Relaxed point defects in MoTe2As2 (P3)

Each is one defect in a periodic cell, named by the atoms that it adds and removes. Nearby atoms may have rearranged, and its site needn't be the most stable one. Unless it was free, the lattice is the bulk crystal's, which may come from another functional.

One Mo vacancy (As42Mo20Te42, charge +2, atomic moments summing to 3.3 μB), loosely relaxed in r2SCAN+rVV10:
104
Lattice="9.3962 0 -12.4373 -4.6981 8.1373 -12.4373 4.6981 8.1373 12.4373" pbc="T T T"
As 4.691 8.126 -19.556
As 5.35 6.243 -18.104
As 2.722 8.521 -18.109
As 6.006 9.661 -18.125
Te 6.701 3.112 -14.254
Te 6.078 6.602 -14.27
Te 2.688 7.718 -14.272
Te -0.645 8.917 -14.259
Te 5.346 10.092 -14.267
Te 8.047 12.383 -14.259
Mo 5.374 4.676 -12.478
Mo 1.981 5.782 -12.467
Mo 8.104 6.967 -12.466
Mo 4.702 8.134 -12.49
Mo 1.374 9.291 -12.48
Mo 7.369 10.447 -12.478
Mo 4.021 11.677 -12.47
Mo 8.677 3.721 -12.448
Mo -1.094 6.902 -12.445
Mo 6.538 13.781 -12.45
Te 6.691 3.153 -10.666
Te 3.357 4.264 -10.691
Te 6.051 6.611 -10.685
Te 2.706 7.739 -10.687
Te -0.608 8.916 -10.665
Te 8.731 8.915 -10.683
Te 5.35 10.068 -10.691
Te 2.02 11.243 -10.69
Te 8.023 12.352 -10.662
Te 0.048 5.379 -10.571
Te 9.423 5.488 -10.583
Te 4.64 13.554 -10.581
As 4.695 8.134 -7.093
As 6.657 2.317 -6.981
As 10.099 3.506 -7.018
As -2.016 5.762 -6.993
As 7.403 5.819 -7.024
As 1.335 6.947 -7.019
As -1.32 9.337 -6.983
As 5.348 11.634 -7.003
As 8.744 12.735 -6.956
As 5.999 15.121 -6.987
As 4.011 4.603 -6.928
As 8.094 9.307 -6.907
As 1.981 10.488 -6.924
As 3.285 1.162 -6.674
As 0.665 3.417 -6.719
As 10.789 7.005 -6.72
As 11.428 10.394 -6.657
As -0.631 12.836 -6.683
As 2.627 13.973 -6.716
As 8.057 3.871 -5.662
As 5.371 6.235 -5.668
As 2.704 8.506 -5.662
As 6.001 9.674 -5.651
As -0.684 7.363 -5.649
As 6.706 13.184 -5.631
As 4.744 2.753 -5.463
As 2.029 5.107 -5.529
As 8.651 7.345 -5.519
As 0 10.789 -5.463
As 3.393 11.96 -5.516
As -1.369 3.958 -5.423
As 11.346 4.974 -5.443
As 9.331 10.877 -5.437
As 4.101 15.481 -5.423
As 1.366 1.622 -5.167
As 12.002 8.511 -5.157
As 0.71 14.278 -5.166
Te 3.386 4.311 -1.883
Te 9.349 5.438 -1.896
Te 0.045 5.472 -1.884
Te 8.675 8.918 -1.886
Te 2.043 11.196 -1.875
Te 4.719 13.515 -1.895
Te 6.713 3.113 -1.825
Te 6.073 6.609 -1.79
Te 2.691 7.723 -1.792
Te -0.653 8.915 -1.823
Te 5.341 10.099 -1.787
Te 8.05 12.393 -1.819
Te 0.665 1.884 -1.462
Te 12.138 7.773 -1.443
Te 1.319 14.762 -1.449
Mo 2.886 2.467 -0.008
Mo 5.351 4.659 -0.022
Mo 2.013 5.755 -0.006
Mo 8.123 7.001 -0.011
Mo 4.702 8.142 -0.012
Mo 1.367 9.31 -0.016
Mo 10.511 9.403 -0.003
Mo 7.39 10.437 -0.02
Mo 3.983 11.674 -0.004
Mo 0.69 12.543 -0.003
Te 0.674 1.921 1.497
Te 12.109 7.76 1.476
Te 1.339 14.743 1.482
Te 6.062 6.6 1.765
Te 2.693 7.734 1.775
Te 5.354 10.087 1.77
Te 3.395 4.311 1.859
Te 8.664 8.917 1.866
Te 2.043 11.187 1.863
As 4.692 8.132 6.008

One Mo vacancy (As42Mo20Te42, charge +4), relaxed in r2SCAN+rVV10:
104
Lattice="9.3962 0 -12.4373 -4.6981 8.1373 -12.4373 4.6981 8.1373 12.4373" pbc="T T T"
As 4.699 8.127 -19.567
As 5.35 6.247 -18.109
As 2.734 8.529 -18.118
As 6.009 9.66 -18.132
Te -0.64 8.923 -14.353
Te 6.693 3.122 -14.32
Te 6.082 6.593 -14.277
Te 2.679 7.723 -14.291
Te 5.35 10.098 -14.297
Te 8.048 12.376 -14.312
Mo 8.62 3.758 -12.487
Mo 5.37 4.628 -12.508
Mo 1.964 5.782 -12.49
Mo -1.049 6.968 -12.49
Mo 8.132 6.966 -12.493
Mo 4.699 8.148 -12.517
Mo 1.306 9.26 -12.507
Mo 7.366 10.477 -12.505
Mo 4.065 11.704 -12.492
Mo 6.478 13.71 -12.488
Te 6.679 3.151 -10.667
Te 3.349 4.263 -10.712
Te 6.054 6.598 -10.732
Te 2.697 7.745 -10.716
Te 8.74 8.924 -10.715
Te 5.358 10.071 -10.71
Te 2.023 11.233 -10.739
Te 8.019 12.354 -10.67
Te 0.034 5.397 -10.601
Te 9.416 5.488 -10.601
Te -0.612 8.915 -10.638
Te 4.633 13.557 -10.567
As 4.697 8.137 -7.096
As 6.649 2.319 -6.98
As 10.111 3.516 -7.009
As -2.004 5.753 -6.969
As 7.408 5.825 -7.03
As 1.34 6.943 -6.999
As -1.305 9.344 -6.965
As 5.349 11.639 -6.994
As 5.992 15.123 -6.964
As 4.004 4.597 -6.898
As 8.105 9.307 -6.891
As 1.983 10.502 -6.899
As 8.752 12.727 -6.95
As 3.276 1.167 -6.559
As 0.67 3.408 -6.607
As 10.807 7.014 -6.633
As 11.438 10.384 -6.561
As -0.619 12.851 -6.586
As 2.622 13.984 -6.62
As 8.058 3.874 -5.672
As 5.378 6.241 -5.672
As 2.714 8.51 -5.657
As 6.002 9.674 -5.652
As -0.678 7.367 -5.635
As 6.714 13.18 -5.626
As 2.043 5.129 -5.48
As 8.634 7.342 -5.498
As 3.412 11.949 -5.481
As 4.771 2.772 -5.421
As -1.38 3.98 -5.354
As 11.332 4.958 -5.388
As 0.01 10.776 -5.423
As 9.314 10.883 -5.405
As 4.129 15.478 -5.353
As 1.374 1.643 -5.022
As 11.983 8.509 -5.031
As 0.728 14.263 -5.037
Te 9.326 5.443 -1.962
Te 8.663 8.901 -1.956
Te 3.4 4.305 -1.919
Te 0.041 5.48 -1.926
Te 2.048 11.174 -1.932
Te 4.719 13.517 -1.925
Te 6.715 3.11 -1.819
Te 6.076 6.611 -1.813
Te 2.704 7.711 -1.8
Te -0.642 8.925 -1.839
Te 5.353 10.105 -1.788
Te 8.036 12.389 -1.842
Te 0.667 1.911 -1.442
Te 12.071 7.77 -1.428
Te 1.314 14.73 -1.442
Mo 2.96 2.431 -0.044
Mo 5.336 4.667 -0.041
Mo 2.002 5.719 -0.032
Mo 8.151 7.004 -0.032
Mo 4.722 8.138 -0.028
Mo 1.388 9.334 -0.038
Mo 10.423 9.46 -0.04
Mo 7.449 10.415 -0.039
Mo 3.949 11.696 -0.03
Mo 0.681 12.479 -0.038
Te 0.661 1.925 1.378
Te 12.052 7.752 1.386
Te 1.339 14.733 1.377
Te 2.699 7.719 1.744
Te 5.365 10.102 1.735
Te 3.4 4.296 1.846
Te 6.07 6.598 1.754
Te 8.668 8.902 1.89
Te 2.044 11.176 1.868
As 4.699 8.137 6.187

One Mo vacancy (As42Mo20Te42, charge -2, atomic moments summing to 1.5 μB), relaxed in r2SCAN+rVV10:
104
Lattice="9.3962 0 -12.4373 -4.6981 8.1373 -12.4373 4.6981 8.1373 12.4373" pbc="T T T"
As 4.694 8.132 -19.466
As 5.357 6.232 -18.026
As 2.706 8.523 -18.034
As 6.021 9.682 -18.048
Te 8.046 12.387 -14.258
Te 6.75 3.09 -14.242
Te 6.076 6.603 -14.243
Te 2.664 7.717 -14.239
Te -0.711 8.92 -14.24
Te 5.336 10.087 -14.236
Mo 5.404 4.652 -12.465
Mo 1.979 5.764 -12.457
Mo -1.178 6.887 -12.454
Mo 8.098 7.004 -12.454
Mo 4.688 8.123 -12.465
Mo 1.327 9.303 -12.472
Mo 7.38 10.467 -12.468
Mo 3.974 11.662 -12.462
Mo 6.569 13.804 -12.453
Mo 8.756 3.638 -12.447
Te 6.747 3.101 -10.681
Te 3.376 4.237 -10.692
Te 6.055 6.6 -10.673
Te 2.667 7.737 -10.684
Te -0.696 8.916 -10.696
Te 8.755 8.945 -10.681
Te 5.347 10.077 -10.69
Te 1.981 11.241 -10.676
Te 8.035 12.375 -10.67
Te 0.015 5.382 -10.584
Te 9.426 5.495 -10.612
Te 4.652 13.548 -10.602
As 4.696 8.134 -7.051
As 10.089 3.503 -6.976
As 7.397 5.807 -6.983
As 1.33 6.955 -6.965
As 5.365 11.632 -6.974
As 6.019 15.12 -6.959
As 6.667 2.321 -6.928
As 4.014 4.606 -6.896
As -2.016 5.777 -6.944
As -1.322 9.328 -6.936
As 8.091 9.311 -6.888
As 1.984 10.479 -6.895
As 8.747 12.746 -6.914
As 3.323 1.167 -6.773
As 0.668 3.435 -6.788
As 10.778 7.002 -6.785
As -0.642 12.806 -6.758
As 2.643 13.963 -6.803
As 11.415 10.421 -6.731
As 8.061 3.877 -5.595
As 5.371 6.233 -5.622
As -0.685 7.366 -5.58
As 2.71 8.51 -5.612
As 6.008 9.676 -5.612
As 6.707 13.186 -5.581
As 11.369 5.005 -5.46
As 2.014 5.079 -5.51
As 8.677 7.345 -5.515
As 3.389 11.991 -5.52
As 4.066 15.487 -5.464
As 4.718 2.732 -5.448
As -1.351 3.926 -5.437
As -0.004 10.815 -5.448
As 9.358 10.869 -5.425
As 1.367 1.581 -5.308
As 12.038 8.521 -5.278
As 0.695 14.298 -5.298
Te 3.374 4.326 -1.861
Te 9.355 5.419 -1.874
Te 0.03 5.489 -1.852
Te 8.72 8.888 -1.878
Te 2.047 11.217 -1.877
Te 4.709 13.517 -1.887
Te 6.685 3.1 -1.829
Te 6.069 6.606 -1.799
Te 2.704 7.75 -1.816
Te -0.646 8.938 -1.811
Te 5.364 10.089 -1.789
Te 8.077 12.38 -1.802
Te 0.661 1.954 -1.67
Te 12.178 7.707 -1.565
Te 1.234 14.798 -1.512
Mo 2.747 2.463 -0.022
Mo 5.357 4.668 -0.028
Mo 2.028 5.829 -0.014
Mo 8.099 6.978 -0.017
Mo 4.7 8.138 -0.02
Mo 1.402 9.32 -0.022
Mo 10.601 9.335 -0.019
Mo 7.411 10.413 -0.024
Mo 4.004 11.652 -0.015
Mo 0.691 12.584 -0.018
Te 1.245 14.767 1.53
Te 12.157 7.703 1.57
Te 0.685 1.958 1.668
Te 3.375 4.32 1.817
Te 6.056 6.601 1.763
Te 2.708 7.764 1.788
Te 8.724 8.888 1.837
Te 5.376 10.078 1.759
Te 2.046 11.22 1.838
As 4.69 8.124 5.812

One Mo vacancy (As42Mo20Te42, charge -4, atomic moments summing to 1.7 μB), loosely relaxed in r2SCAN+rVV10:
104
Lattice="9.3962 0 -12.4373 -4.6981 8.1373 -12.4373 4.6981 8.1373 12.4373" pbc="T T T"
As 4.677 8.112 -19.491
As 2.666 8.574 -18.1
As 5.958 9.725 -18.104
As 5.295 6.273 -17.935
Te 6.58 3.036 -14.399
Te -0.612 8.86 -14.274
Te 6.138 6.511 -14.199
Te 2.732 7.7 -14.24
Te 5.406 10.054 -14.24
Te 2.025 11.217 -14.227
Te 8.077 12.42 -14.235
Mo 5.264 4.542 -12.497
Mo 2.027 5.763 -12.453
Mo 8.157 7.101 -12.454
Mo 4.745 8.108 -12.464
Mo -1.272 6.975 -12.415
Mo 1.382 9.245 -12.45
Mo 7.424 10.471 -12.448
Mo 4.06 11.593 -12.445
Mo 6.722 13.957 -12.435
Mo 9.387 16.227 -12.374
Te 6.924 3.111 -10.945
Te 9.461 5.454 -10.656
Te 6.11 6.488 -10.732
Te 2.75 7.701 -10.666
Te 5.41 10.03 -10.657
Te 2.038 11.209 -10.664
Te 8.073 12.41 -10.659
Te 4.703 13.541 -10.654
Te 3.35 4.214 -10.641
Te 0.039 5.398 -10.634
Te -3.319 6.582 -10.618
Te -0.565 8.833 -10.571
Te 8.79 8.953 -10.622
As 6.614 2.334 -7.056
As 10.053 3.506 -7.114
As 7.346 5.831 -7.103
As 10.731 7.022 -7.02
As 4.648 8.155 -7.014
As 8.035 9.353 -6.962
As 5.978 15.116 -6.955
As 3.941 4.647 -6.868
As -1.351 9.298 -6.908
As 1.955 10.471 -6.897
As 5.34 11.647 -6.943
As -0.673 12.794 -6.944
As 8.716 12.782 -6.854
As 2.642 13.965 -6.895
As 3.277 1.192 -6.802
As -2.027 5.801 -6.768
As 1.276 6.954 -6.795
As 11.377 10.514 -6.758
As 0.632 3.495 -6.676
As 8.026 3.892 -5.731
As 11.342 5.054 -5.651
As 8.682 7.353 -5.667
As 5.378 6.237 -5.638
As 6.002 9.683 -5.601
As 4.715 2.739 -5.504
As 12.02 8.511 -5.48
As 2.688 8.554 -5.539
As -0.055 10.885 -5.5
As 3.332 12.022 -5.536
As 6.661 13.21 -5.538
As 4.007 15.5 -5.499
As 2.008 5.083 -5.354
As -0.729 7.414 -5.402
As 9.319 10.851 -5.417
As -1.4 3.904 -5.302
Te 8.007 12.36 -1.877
Te 0.043 5.446 -1.763
Te 9.406 5.412 -1.792
Te 6.022 6.561 -1.79
Te 12.128 7.742 -1.799
Te 2.703 7.774 -1.833
Te 8.708 8.873 -1.82
Te -0.607 8.966 -1.84
Te 5.353 10.065 -1.797
Te 2.037 11.258 -1.811
Te 4.707 13.549 -1.801
Te 1.381 14.773 -1.752
Te 3.282 4.21 -1.683
Te 0.572 2.115 -1.477
Mo 2.768 2.11 0.041
Mo 5.386 4.63 0.011
Mo 8.028 6.94 -0.002
Mo 4.697 8.143 0.005
Mo 10.733 9.224 -0.044
Mo 1.397 9.329 -0.003
Mo 7.374 10.457 -0.034
Mo 4.04 11.621 -0.001
Mo 0.706 12.785 -0.009
Mo 2.078 5.99 0.053
Te 3.295 4.207 1.738
Te 6.026 6.57 1.805
Te 12.066 7.763 1.824
Te 8.735 8.896 1.755
Te 5.39 10.07 1.79
Te 2.04 11.269 1.796
Te 2.734 7.839 1.873
Te 0.811 1.778 2.014
As 4.683 8.195 5.617
As 5.319 6.201 6.93
As 6.009 9.677 7.111

One Mo vacancy (As42Mo20Te42, charge -6), relaxed in r2SCAN+rVV10:
104
Lattice="9.3962 0 -12.4373 -4.6981 8.1373 -12.4373 4.6981 8.1373 12.4373" pbc="T T T"
As 4.697 8.22 -19.581
As 5.382 6.214 -18.318
As 2.732 8.508 -18.049
As 6.008 9.614 -17.971
Te 5.274 10.051 -14.302
Te 7.995 12.356 -14.289
Te 6.749 3.089 -14.227
Te 6.033 6.585 -14.25
Te 2.626 7.72 -14.226
Te -0.696 8.936 -14.213
Mo 5.369 4.636 -12.458
Mo 8.062 6.976 -12.467
Mo 4.65 8.133 -12.462
Mo 7.232 10.394 -12.516
Mo 6.576 13.909 -12.469
Mo 8.771 3.534 -12.423
Mo 2.005 5.784 -12.427
Mo -1.273 7.093 -12.362
Mo 1.321 9.311 -12.415
Mo 4.023 11.612 -12.442
Te 8.759 8.972 -10.757
Te 8.094 12.36 -10.825
Te 6.728 3.101 -10.669
Te 3.356 4.218 -10.667
Te -0.03 5.371 -10.66
Te 6.036 6.596 -10.679
Te 7.41 15.81 -10.672
Te 10.08 2.014 -10.567
Te 9.401 5.479 -10.63
Te 2.675 7.729 -10.643
Te -0.639 8.958 -10.555
Te 5.348 10.045 -10.638
Te 2.027 11.235 -10.63
Te 4.692 13.517 -10.601
Te -3.318 6.705 -10.52
As -1.982 5.862 -7.253
As 8.684 12.81 -7.265
As 0.722 3.472 -7.057
As 8.019 9.268 -7.066
As 1.347 7.007 -6.978
As 4.661 8.15 -6.995
As 5.276 11.65 -6.956
As 6.698 2.357 -6.865
As 4.041 4.626 -6.899
As 7.389 5.796 -6.886
As 5.964 15.157 -6.944
As 3.376 1.135 -6.779
As 10.743 6.949 -6.836
As -1.293 9.409 -6.823
As 10.109 3.561 -6.721
As 1.963 10.547 -6.69
As -0.689 12.783 -6.552
As 2.63 13.954 -6.609
As -1.389 3.886 -5.841
As 9.403 10.915 -5.832
As 6.782 13.179 -5.707
As 1.971 5.055 -5.603
As 5.339 6.249 -5.565
As -0.727 7.303 -5.649
As 6.043 9.712 -5.643
As 8.69 7.43 -5.549
As 2.692 8.504 -5.522
As 4.711 2.742 -5.439
As 8.017 3.896 -5.435
As 4.081 15.52 -5.352
As 3.421 11.997 -5.305
As 11.363 5.103 -5.229
As -0.021 10.82 -5.2
Te 0.702 1.962 -1.761
Te 6.684 3.088 -1.771
Te 3.366 4.253 -1.76
Te 0.038 5.443 -1.8
Te 9.351 5.393 -1.849
Te 6.057 6.565 -1.764
Te 2.741 7.677 -1.837
Te -0.641 8.932 -1.803
Te 8.768 8.869 -1.789
Te 5.398 10.014 -1.833
Te 2.077 11.159 -1.847
Te 8.038 12.364 -1.792
Te 12.168 7.692 -1.736
Te 4.637 13.556 -1.731
Te 1.356 14.65 -1.579
Mo 5.371 4.641 0.03
Mo 2.055 5.816 0.03
Mo 8.066 6.919 0.011
Mo 4.702 8.117 0.009
Mo 1.456 9.168 -0.047
Mo 10.778 9.273 -0.002
Mo 7.394 10.389 -0.002
Mo 4.138 11.508 -0.01
Mo 0.048 0.124 0.074
Mo 2.702 2.342 0.057
Te 1.955 11.312 1.599
Te 3.372 4.281 1.844
Te 6.055 6.577 1.814
Te 8.768 8.871 1.786
Te 5.396 10.017 1.833
Te 2.717 7.753 1.852
As 2.025 10.386 5.231
As 4.714 8.073 5.658
As 2.633 8.631 6.891
As 6.007 9.761 6.928
As 5.342 6.264 7.246

One Mo vacancy (As42Mo20Te42, charge +3, atomic moments summing to 2.7 μB), relaxed in r2SCAN+rVV10:
104
Lattice="9.3962 0 -12.4373 -4.6981 8.1373 -12.4373 4.6981 8.1373 12.4373" pbc="T T T"
As 4.697 8.129 -19.584
As 5.348 6.248 -18.126
As 2.735 8.529 -18.129
As 6.011 9.655 -18.144
Te 6.682 3.131 -14.295
Te 6.076 6.608 -14.293
Te 2.687 7.713 -14.293
Te -0.625 8.922 -14.291
Te 5.338 10.089 -14.288
Te 8.038 12.366 -14.289
Mo 8.65 3.755 -12.487
Mo 5.37 4.683 -12.501
Mo 1.971 5.781 -12.482
Mo -1.067 6.904 -12.478
Mo 8.105 6.963 -12.488
Mo 4.699 8.131 -12.511
Mo 1.38 9.288 -12.499
Mo 7.363 10.441 -12.5
Mo 4.021 11.68 -12.487
Mo 6.524 13.756 -12.481
Te 6.682 3.166 -10.682
Te 3.354 4.27 -10.706
Te 6.048 6.614 -10.705
Te 2.708 7.736 -10.703
Te -0.595 8.911 -10.682
Te 8.72 8.909 -10.7
Te 5.345 10.064 -10.71
Te 2.024 11.24 -10.705
Te 8.01 12.345 -10.681
Te 0.042 5.382 -10.582
Te 9.415 5.484 -10.597
Te 4.643 13.551 -10.593
As 4.701 8.137 -7.108
As 6.651 2.322 -6.99
As 10.11 3.516 -7.013
As -2.007 5.753 -6.987
As 7.413 5.826 -7.026
As 1.34 6.94 -7.02
As -1.308 9.344 -6.991
As 5.347 11.638 -7.004
As 8.75 12.727 -6.966
As 5.991 15.126 -6.976
As 4.006 4.597 -6.915
As 8.108 9.304 -6.895
As 1.986 10.501 -6.914
As 3.277 1.163 -6.582
As 0.67 3.409 -6.629
As 10.801 7.01 -6.638
As 11.439 10.385 -6.579
As -0.619 12.852 -6.603
As 2.626 13.981 -6.63
As 8.058 3.872 -5.671
As 5.375 6.24 -5.678
As -0.679 7.368 -5.657
As 2.712 8.507 -5.673
As 6.003 9.674 -5.659
As 6.714 13.182 -5.637
As 2.043 5.127 -5.498
As 8.635 7.344 -5.489
As 3.41 11.945 -5.487
As 4.766 2.769 -5.437
As -1.378 3.98 -5.372
As 11.338 4.956 -5.393
As 0.008 10.773 -5.443
As 9.319 10.886 -5.416
As 4.13 15.48 -5.362
As 0.727 14.264 -5.051
As 1.375 1.642 -5.045
As 11.985 8.511 -5.046
Te 3.403 4.313 -1.911
Te 9.335 5.438 -1.919
Te 0.048 5.483 -1.919
Te 8.652 8.926 -1.91
Te 2.042 11.172 -1.898
Te 4.724 13.5 -1.921
Te 6.717 3.118 -1.841
Te 6.074 6.612 -1.795
Te 2.693 7.711 -1.799
Te -0.653 8.91 -1.843
Te 5.331 10.091 -1.795
Te 8.037 12.394 -1.833
Te 0.678 1.9 -1.438
Te 12.111 7.775 -1.441
Te 1.317 14.743 -1.435
Mo 2.927 2.475 -0.031
Mo 5.352 4.659 -0.032
Mo 2.011 5.734 -0.023
Mo 8.133 7.007 -0.022
Mo 4.699 8.139 -0.015
Mo 1.362 9.301 -0.028
Mo 10.487 9.431 -0.032
Mo 7.381 10.438 -0.029
Mo 3.968 11.677 -0.016
Mo 0.677 12.504 -0.028
Te 0.664 1.93 1.41
Te 12.091 7.755 1.412
Te 1.341 14.736 1.41
Te 6.07 6.599 1.758
Te 2.684 7.719 1.765
Te 5.344 10.091 1.763
Te 3.402 4.309 1.859
Te 8.661 8.927 1.861
Te 2.03 11.175 1.857
As 4.699 8.135 6.167

One Mo vacancy (As42Mo20Te42, charge +1, atomic moments summing to 0.9 μB), relaxed in r2SCAN+rVV10:
104
Lattice="9.3962 0 -12.4373 -4.6981 8.1373 -12.4373 4.6981 8.1373 12.4373" pbc="T T T"
As 4.691 8.127 -19.53
As 5.356 6.241 -18.079
As 2.715 8.521 -18.087
As 6.005 9.669 -18.101
Te 6.08 6.598 -14.26
Te 2.688 7.724 -14.267
Te -0.667 8.913 -14.27
Te 5.353 10.094 -14.268
Te 8.055 12.411 -14.252
Te 6.731 3.098 -14.249
Mo 5.383 4.657 -12.475
Mo 2.001 5.78 -12.467
Mo 8.107 6.974 -12.462
Mo 4.704 8.141 -12.486
Mo 1.346 9.287 -12.479
Mo 7.374 10.463 -12.475
Mo 4.021 11.664 -12.468
Mo 8.711 3.679 -12.44
Mo -1.135 6.923 -12.446
Mo 6.537 13.813 -12.445
Te 6.711 3.131 -10.666
Te 3.366 4.254 -10.687
Te 6.052 6.605 -10.688
Te 2.702 7.742 -10.688
Te -0.629 8.91 -10.652
Te 8.738 8.927 -10.681
Te 5.358 10.073 -10.685
Te 2.01 11.239 -10.692
Te 8.036 12.379 -10.666
Te 0.051 5.386 -10.59
Te 9.424 5.484 -10.585
Te 4.635 13.55 -10.579
As 4.694 8.137 -7.08
As 6.656 2.315 -6.97
As 10.098 3.508 -7.01
As -2.014 5.763 -6.981
As 7.398 5.817 -7.018
As 1.334 6.953 -7.005
As -1.323 9.338 -6.967
As 5.354 11.634 -6.994
As 6.004 15.122 -6.985
As 4.014 4.605 -6.917
As 8.091 9.312 -6.902
As 1.98 10.486 -6.912
As 8.749 12.738 -6.945
As 10.789 7.005 -6.75
As 2.628 13.972 -6.75
As 3.293 1.167 -6.705
As 0.665 3.421 -6.748
As 11.427 10.398 -6.681
As -0.634 12.829 -6.71
As 8.057 3.873 -5.65
As 5.372 6.237 -5.657
As -0.685 7.363 -5.632
As 2.704 8.507 -5.646
As 6.002 9.677 -5.639
As 6.707 13.188 -5.62
As 4.739 2.749 -5.459
As 11.35 4.985 -5.452
As 2.022 5.099 -5.529
As 8.661 7.343 -5.528
As -0.004 10.8 -5.457
As 3.391 11.975 -5.521
As -1.362 3.949 -5.428
As 9.341 10.876 -5.435
As 4.093 15.482 -5.441
As 1.367 1.616 -5.211
As 12.005 8.511 -5.197
As 0.707 14.278 -5.21
Te 3.368 4.301 -1.868
Te 9.341 5.434 -1.891
Te 0.037 5.467 -1.875
Te 8.678 8.901 -1.882
Te 2.047 11.207 -1.872
Te 4.724 13.519 -1.879
Te 6.705 3.107 -1.823
Te 6.059 6.602 -1.797
Te 2.688 7.731 -1.793
Te -0.654 8.925 -1.821
Te 5.35 10.093 -1.791
Te 8.065 12.388 -1.823
Te 0.649 1.857 -1.503
Te 12.159 7.766 -1.47
Te 1.305 14.786 -1.502
Mo 2.847 2.429 -0.008
Mo 5.347 4.658 -0.024
Mo 2.005 5.767 -0.007
Mo 8.1 6.986 -0.01
Mo 4.702 8.14 -0.016
Mo 1.368 9.321 -0.018
Mo 10.531 9.374 -0.007
Mo 7.396 10.437 -0.023
Mo 3.995 11.665 -0.008
Mo 0.712 12.599 -0.006
Te 12.113 7.76 1.526
Te 1.334 14.76 1.55
Te 0.669 1.894 1.569
Te 3.379 4.301 1.845
Te 6.046 6.595 1.77
Te 2.694 7.747 1.773
Te 5.364 10.083 1.766
Te 8.669 8.904 1.858
Te 2.049 11.205 1.855
As 4.691 8.13 5.947

One Mo vacancy (As42Mo20Te42, charge -1, atomic moments summing to 2.4 μB), relaxed in r2SCAN+rVV10:
104
Lattice="9.3962 0 -12.4373 -4.6981 8.1373 -12.4373 4.6981 8.1373 12.4373" pbc="T T T"
As 4.689 8.123 -19.489
As 6.012 9.674 -18.073
As 5.358 6.234 -18.039
As 2.712 8.525 -18.046
Te -0.685 8.908 -14.275
Te 8.077 12.416 -14.253
Te 6.739 3.11 -14.235
Te 6.072 6.613 -14.247
Te 2.682 7.726 -14.248
Te 5.352 10.107 -14.244
Mo 5.385 4.669 -12.469
Mo 2.008 5.783 -12.458
Mo -1.245 6.96 -12.453
Mo 8.098 7.006 -12.457
Mo 4.698 8.147 -12.47
Mo 1.322 9.285 -12.472
Mo 7.397 10.474 -12.475
Mo 3.994 11.679 -12.467
Mo 6.527 13.806 -12.465
Mo 8.764 3.651 -12.446
Te 6.731 3.121 -10.692
Te 3.368 4.238 -10.689
Te 6.051 6.612 -10.679
Te 2.689 7.746 -10.679
Te -0.669 8.904 -10.659
Te 8.747 8.945 -10.677
Te 5.364 10.098 -10.694
Te 1.992 11.235 -10.686
Te 8.063 12.406 -10.691
Te 0.021 5.405 -10.628
Te 9.419 5.499 -10.606
Te 4.645 13.564 -10.585
As 4.696 8.134 -7.052
As 10.087 3.506 -6.989
As 7.398 5.81 -6.985
As 1.332 6.949 -6.959
As 5.364 11.633 -6.964
As 6.024 15.115 -6.957
As 6.668 2.319 -6.941
As 4.012 4.607 -6.894
As -2.006 5.756 -6.933
As -1.321 9.319 -6.941
As 8.096 9.312 -6.87
As 1.985 10.479 -6.898
As 8.748 12.733 -6.907
As 3.322 1.166 -6.766
As 10.778 7.003 -6.772
As -0.648 12.798 -6.786
As 2.644 13.959 -6.806
As 0.665 3.435 -6.749
As 11.423 10.414 -6.676
As 8.059 3.872 -5.607
As 5.371 6.233 -5.625
As -0.685 7.362 -5.579
As 2.71 8.511 -5.615
As 6.004 9.673 -5.609
As 6.709 13.185 -5.576
As 4.726 2.731 -5.454
As 11.374 4.995 -5.47
As 2.024 5.085 -5.494
As 8.675 7.337 -5.507
As -0.008 10.817 -5.461
As 3.383 11.991 -5.516
As 4.071 15.482 -5.469
As -1.349 3.93 -5.392
As 9.351 10.87 -5.399
As 1.375 1.572 -5.287
As 0.686 14.283 -5.317
As 12.037 8.5 -5.244
Te 9.341 5.432 -1.905
Te 0.027 5.49 -1.858
Te 8.677 8.893 -1.908
Te 2.054 11.199 -1.865
Te 6.691 3.094 -1.823
Te 3.348 4.272 -1.838
Te 6.052 6.595 -1.794
Te 2.697 7.731 -1.81
Te -0.65 8.936 -1.823
Te 5.358 10.088 -1.804
Te 8.065 12.383 -1.81
Te 4.713 13.542 -1.84
Te 0.622 1.948 -1.671
Te 1.337 14.73 -1.664
Te 12.225 7.785 -1.445
Mo 2.754 2.35 -0.021
Mo 5.346 4.646 -0.029
Mo 2.008 5.808 -0.012
Mo 8.099 6.987 -0.022
Mo 4.696 8.148 -0.021
Mo 1.382 9.303 -0.024
Mo 10.505 9.369 -0.026
Mo 7.394 10.41 -0.026
Mo 4.015 11.634 -0.013
Mo 0.752 12.662 -0.021
Te 12.186 7.78 1.452
Te 0.639 1.95 1.675
Te 1.332 14.707 1.667
Te 3.352 4.268 1.795
Te 6.043 6.589 1.753
Te 2.703 7.748 1.782
Te 5.371 10.076 1.773
Te 2.05 11.201 1.827
Te 8.686 8.889 1.858
As 4.681 8.13 5.83
